Relaxed point defects in Zr3Fe5Al (P63/mcm)

Each is one defect in a periodic cell, named by the atoms that it adds and removes. Nearby atoms may have rearranged, and its site needn't be the most stable one. Unless it was free, the lattice is the bulk crystal's, which may come from another functional.

One Zr vacancy (Al12Fe60Zr35, net moment 92.6 μB), relaxed in r2SCAN:
107
Lattice="8.7203 0 -8.2727 -4.3602 7.552 -8.2727 4.3602 7.552 8.2727" pbc="T T T"
Fe 5.057 6.294 -14.456
Fe 2.873 7.552 -14.463
Fe 5.057 8.81 -14.456
Fe 4.344 7.552 -12.403
Zr 5.812 5.077 -11.894
Zr 1.45 7.552 -11.858
Zr 5.812 10.027 -11.894
Fe 5.82 7.552 -10.36
Fe 3.603 6.294 -10.328
Fe 3.603 8.81 -10.328
Zr 5.807 5.052 -8.802
Zr 5.807 10.052 -8.802
Zr 1.268 7.552 -8.735
Al 4.36 2.524 -8.271
Al 0.014 5.017 -8.25
Fe 4.337 7.552 -8.278
Al 0.014 10.088 -8.25
Al 4.36 12.58 -8.271
Zr 7.29 2.492 -7.754
Zr 2.904 5.07 -7.756
Zr 7.255 7.552 -7.755
Zr 2.904 10.034 -7.756
Zr 7.29 12.612 -7.754
Fe 5.1 1.23 -6.203
Fe 2.868 2.511 -6.203
Fe 0.746 3.729 -6.192
Fe 9.461 3.735 -6.192
Fe 5.102 3.812 -6.202
Fe -1.493 5 -6.191
Fe 7.232 5.037 -6.213
Fe 0.788 6.295 -6.195
Fe 5.091 6.289 -6.209
Fe 9.466 6.321 -6.212
Fe 2.899 7.552 -6.197
Fe 0.788 8.809 -6.195
Fe 5.091 8.815 -6.209
Fe 9.466 8.783 -6.212
Fe -1.493 10.104 -6.191
Fe 7.232 10.067 -6.213
Fe 5.102 11.292 -6.202
Fe 0.746 11.375 -6.192
Fe 9.461 11.369 -6.192
Fe 2.868 12.593 -6.203
Fe 5.1 13.875 -6.203
Zr -1.464 7.552 -4.931
Zr 7.266 2.501 -4.65
Zr 2.909 5.05 -4.653
Zr 7.251 7.552 -4.666
Zr 2.909 10.054 -4.653
Zr 7.266 12.603 -4.65
Al 4.357 2.526 -4.141
Al -0.003 5.037 -4.135
Al 8.719 5.03 -4.135
Fe 4.359 7.552 -4.133
Al -0.003 10.067 -4.135
Al 8.719 10.074 -4.135
Al 4.357 12.579 -4.141
Zr 1.449 2.5 -3.569
Zr 5.802 5.054 -3.613
Zr 1.442 7.552 -3.608
Zr 10.186 7.552 -3.614
Zr 5.802 10.051 -3.613
Zr 1.449 12.604 -3.569
Fe 3.61 1.239 -2.089
Fe 5.84 2.515 -2.06
Fe -0.742 3.729 -2.071
Fe 7.971 3.738 -2.066
Fe 3.618 3.804 -2.055
Fe 1.494 5.026 -2.068
Fe 10.209 5.035 -2.066
Fe -0.752 6.318 -2.079
Fe 3.623 6.285 -2.067
Fe 7.968 6.322 -2.069
Fe 5.817 7.552 -2.068
Fe -0.752 8.786 -2.079
Fe 3.623 8.819 -2.067
Fe 7.968 8.782 -2.069
Fe 1.494 10.078 -2.068
Fe 10.209 10.069 -2.066
Fe 3.618 11.3 -2.055
Fe -0.742 11.375 -2.071
Fe 7.971 11.366 -2.066
Fe 5.84 12.589 -2.06
Fe 3.61 13.865 -2.089
Zr 5.806 5.055 -0.524
Zr 1.467 7.552 -0.522
Zr 10.181 7.552 -0.525
Zr 5.806 10.049 -0.524
Zr 1.554 2.268 -0.42
Zr 1.554 12.836 -0.42
Al 0.019 4.994 -0.011
Fe 4.353 7.552 0.002
Fe 13.052 7.552 0.014
Al 0.019 10.11 -0.011
Zr 2.907 5.025 0.518
Zr 7.247 7.552 0.52
Zr 2.907 10.079 0.518
Fe 5.087 6.287 2.071
Fe 2.894 7.552 2.066
Fe 5.087 8.817 2.071
Zr 2.918 5.047 3.62
Zr 7.245 7.552 3.592
Zr 2.918 10.057 3.62
Fe 4.347 7.552 4.132
Fe 3.624 6.291 6.212
Fe 5.813 7.552 6.159
Fe 3.624 8.813 6.212

One Fe vacancy (Al12Fe59Zr36, net moment 88.3 μB), relaxed in r2SCAN:
107
Lattice="8.7203 0 -8.2727 -4.3602 7.552 -8.2727 4.3602 7.552 8.2727" pbc="T T T"
Fe 5.088 6.292 -14.523
Fe 2.905 7.552 -14.523
Fe 5.088 8.812 -14.523
Fe 4.36 7.552 -12.46
Zr 5.806 5.047 -11.887
Zr 1.468 7.552 -11.887
Zr 5.806 10.057 -11.887
Fe 3.631 6.29 -10.356
Fe 5.818 7.552 -10.356
Fe 3.631 8.814 -10.356
Zr 5.801 5.056 -8.802
Zr 1.478 7.552 -8.802
Zr 5.801 10.048 -8.802
Al 4.351 2.522 -8.273
Al 0.009 5.03 -8.273
Fe 4.36 7.552 -8.279
Zr 7.255 2.539 -7.749
Zr 2.915 5.049 -7.749
Zr -1.429 7.552 -7.749
Zr 7.251 7.552 -7.749
Zr 2.915 10.055 -7.749
Zr 7.255 12.565 -7.749
Fe 5.114 1.227 -6.207
Fe 2.867 2.512 -6.201
Fe 0.742 3.739 -6.201
Fe 9.461 3.737 -6.207
Fe 5.102 3.808 -6.206
Fe -1.494 5.042 -6.207
Fe 7.232 5.037 -6.206
Fe 0.746 6.323 -6.206
Fe 5.09 6.287 -6.206
Fe 9.471 6.326 -6.201
Fe 2.9 7.552 -6.206
Fe 0.746 8.781 -6.206
Fe 5.09 8.817 -6.206
Fe 9.471 8.778 -6.201
Fe -1.494 10.062 -6.207
Fe 7.232 10.067 -6.206
Fe 5.102 11.296 -6.206
Fe 0.742 11.365 -6.201
Fe 9.461 11.367 -6.207
Fe 2.867 12.592 -6.201
Fe 5.114 13.877 -6.207
Zr 7.276 2.501 -4.67
Zr 2.914 5.048 -4.662
Zr -1.472 7.552 -4.67
Zr 7.252 7.552 -4.662
Zr 2.914 10.056 -4.662
Zr 7.276 12.603 -4.67
Al 4.36 2.516 -4.136
Al -0.001 5.034 -4.136
Al 8.721 5.034 -4.136
Fe 4.36 7.552 -4.136
Al -0.001 10.07 -4.136
Al 8.721 10.07 -4.136
Al 4.36 12.588 -4.136
Zr 1.444 2.501 -3.603
Zr 5.806 5.048 -3.61
Zr 1.468 7.552 -3.61
Zr 10.192 7.552 -3.603
Zr 5.806 10.056 -3.61
Zr 1.444 12.603 -3.603
Fe 3.607 1.227 -2.066
Fe 5.854 2.512 -2.071
Fe -0.741 3.737 -2.066
Fe 7.978 3.739 -2.071
Fe 3.618 3.808 -2.067
Fe 1.489 5.037 -2.067
Fe 10.214 5.042 -2.066
Fe -0.751 6.326 -2.071
Fe 3.63 6.287 -2.067
Fe 7.974 6.323 -2.067
Fe 5.821 7.552 -2.067
Fe -0.751 8.778 -2.071
Fe 3.63 8.817 -2.067
Fe 7.974 8.781 -2.067
Fe 1.489 10.067 -2.067
Fe 10.214 10.062 -2.066
Fe 3.618 11.296 -2.067
Fe -0.741 11.367 -2.066
Fe 7.978 11.365 -2.071
Fe 5.854 12.592 -2.071
Fe 3.607 13.877 -2.066
Zr 1.466 2.539 -0.523
Zr 5.805 5.049 -0.523
Zr 1.47 7.552 -0.523
Zr 10.149 7.552 -0.523
Zr 5.805 10.055 -0.523
Zr 1.466 12.565 -0.523
Al 4.369 2.522 0
Al 0 5.045 0
Al 8.711 5.03 0
Fe 4.36 7.552 0.006
Al 0 10.059 0
Zr 2.919 5.056 0.529
Zr 7.243 7.552 0.529
Zr 2.919 10.048 0.529
Fe 5.089 6.29 2.083
Fe 2.902 7.552 2.083
Fe 5.089 8.814 2.083
Zr 2.914 5.047 3.615
Zr 7.252 7.552 3.615
Zr 2.914 10.057 3.615
Fe 4.36 7.552 4.187
Fe 3.633 6.292 6.25
Fe 5.815 7.552 6.25
Fe 3.633 8.812 6.25

One Al vacancy (Al11Fe60Zr36, net moment 91.2 μB), relaxed in r2SCAN:
107
Lattice="8.7203 0 -8.2727 -4.3602 7.552 -8.2727 4.3602 7.552 8.2727" pbc="T T T"
Fe 5.092 6.285 -14.473
Fe 2.9 7.551 -14.481
Fe 5.09 8.817 -14.48
Fe 4.36 7.552 -12.409
Zr 5.8 5.05 -11.865
Zr 1.471 7.553 -11.885
Zr 5.805 10.057 -11.897
Fe 3.629 6.288 -10.337
Fe 5.821 7.551 -10.338
Fe 3.629 8.819 -10.345
Zr 5.798 5.053 -8.78
Zr 1.471 7.552 -8.795
Zr 5.804 10.06 -8.807
Al 0 5.035 -8.26
Fe 4.358 7.554 -8.273
Al 0.002 10.068 -8.273
Zr 7.275 2.495 -7.765
Zr 7.243 7.556 -7.765
Zr 2.916 10.055 -7.75
Zr 7.275 12.602 -7.75
Zr 2.91 5.048 -7.739
Zr -1.467 7.548 -7.739
Fe 9.455 3.754 -6.272
Fe 7.243 5.039 -6.272
Fe 9.462 6.312 -6.272
Fe 5.109 1.229 -6.208
Fe 2.869 2.514 -6.201
Fe 0.741 3.744 -6.187
Fe 5.105 3.81 -6.21
Fe -1.489 5.039 -6.187
Fe 0.748 6.322 -6.187
Fe 5.091 6.288 -6.207
Fe 2.897 7.552 -6.2
Fe 0.748 8.779 -6.201
Fe 5.09 8.817 -6.209
Fe 9.467 8.778 -6.21
Fe -1.492 10.068 -6.21
Fe 7.23 10.065 -6.208
Fe 5.102 11.295 -6.21
Fe 0.741 11.362 -6.208
Fe 9.463 11.362 -6.201
Fe 2.871 12.59 -6.21
Fe 5.108 13.875 -6.21
Zr 7.273 2.498 -4.681
Zr 7.247 7.556 -4.681
Zr 2.915 10.054 -4.66
Zr 7.276 12.602 -4.66
Zr 2.914 5.049 -4.648
Zr -1.469 7.551 -4.648
Al 8.72 5.035 -4.172
Al 4.36 2.518 -4.136
Al 0 5.035 -4.1
Fe 4.36 7.552 -4.136
Al -0.001 10.069 -4.136
Al 8.721 10.069 -4.136
Al 4.36 12.587 -4.136
Zr 1.447 2.498 -3.592
Zr 5.807 5.049 -3.624
Zr 1.473 7.556 -3.592
Zr 10.189 7.551 -3.624
Zr 5.805 10.054 -3.612
Zr 1.444 12.602 -3.612
Fe 3.612 1.229 -2.065
Fe 5.852 2.514 -2.072
Fe 7.98 3.744 -2.086
Fe 3.615 3.81 -2.063
Fe 10.209 5.039 -2.086
Fe 3.629 6.288 -2.066
Fe 7.973 6.322 -2.086
Fe 5.823 7.552 -2.072
Fe -0.747 8.778 -2.063
Fe 3.63 8.817 -2.064
Fe 7.972 8.779 -2.072
Fe 1.49 10.065 -2.065
Fe 10.212 10.068 -2.063
Fe 3.618 11.295 -2.062
Fe -0.743 11.362 -2.072
Fe 7.979 11.362 -2.065
Fe 5.85 12.59 -2.062
Fe 3.612 13.875 -2.062
Fe -0.735 3.754 -2
Fe 1.477 5.039 -2
Fe -0.742 6.312 -2
Zr 1.445 2.495 -0.508
Zr 5.81 5.048 -0.534
Zr 10.187 7.548 -0.534
Zr 1.477 7.556 -0.508
Zr 5.805 10.055 -0.522
Zr 1.445 12.602 -0.522
Al 8.72 5.035 -0.013
Fe 4.363 7.554 0
Al 0 10.071 0
Al 8.719 10.068 0
Fe 0 15.101 0
Zr 2.922 5.053 0.508
Zr 7.25 7.552 0.522
Zr 2.917 10.06 0.534
Fe 5.091 6.288 2.064
Fe 2.9 7.551 2.066
Fe 5.091 8.819 2.072
Zr 2.92 5.05 3.592
Zr 7.249 7.553 3.612
Zr 2.915 10.057 3.624
Fe 4.36 7.552 4.136
Fe 3.628 6.285 6.2
Fe 5.821 7.551 6.209
Fe 3.631 8.817 6.207
